Relaxed point defects in Cu2HgSnTe4 (I-42m)

Each is one defect in a periodic cell, named by the atoms that it adds and removes. Nearby atoms may have rearranged, and its site needn't be the most stable one. Unless it was free, the lattice is the bulk crystal's, which may come from another functional.

One Cu vacancy (Cu11Hg6Sn6Te24), relaxed in r2SCAN+rVV10:
47
Lattice="3.1101 -9.3303 -6.1475 3.1101 9.3303 -6.1475 12.4404 24.8808 0" pbc="T T T"
Te 7.756 4.531 -10.463
Te 14.023 17.095 -10.539
Cu 9.297 6.179 -9.268
Cu 9.331 12.441 -9.256
Cu 15.576 24.906 -9.27
Cu 12.432 15.553 -9.234
Cu 15.56 18.66 -9.194
Te 7.64 1.579 -7.972
Te 4.778 4.653 -7.978
Te 4.658 -1.548 -7.883
Te 7.768 7.753 -7.897
Te 10.897 10.905 -7.904
Te 7.77 13.987 -7.916
Te 13.986 13.997 -7.895
Te 10.884 17.127 -7.911
Te 13.986 20.202 -7.861
Te 13.996 26.425 -7.896
Sn 6.258 -0.006 -6.169
Hg 9.26 3.026 -6.208
Hg 3.184 3.183 -6.211
Sn 6.16 6.231 -6.167
Hg 3.202 -3.173 -6.078
Hg 9.324 9.33 -6.145
Sn 12.449 12.442 -6.148
Sn 6.223 12.481 -6.128
Hg 9.335 15.549 -6.146
Hg 15.464 15.624 -6.092
Sn 12.437 18.626 -6.125
Sn 12.456 24.873 -6.148
Te 4.677 1.53 -4.424
Te 7.754 4.693 -4.436
Te 4.663 7.794 -4.393
Te 7.76 10.898 -4.388
Te 10.902 13.973 -4.385
Te 7.759 17.105 -4.381
Te 10.89 20.223 -4.408
Te 13.985 23.322 -4.392
Te 13.993 29.542 -4.406
Te 14.005 17.227 -4.319
Cu 3.112 -0.005 -3.076
Cu 3.1 6.231 -3.081
Cu 9.328 12.434 -3.05
Cu 9.339 18.663 -3.078
Cu 6.18 9.373 -3.023
Cu 12.458 21.75 -3.022
Te 1.584 1.565 -1.723
Te 7.776 14.009 -1.74
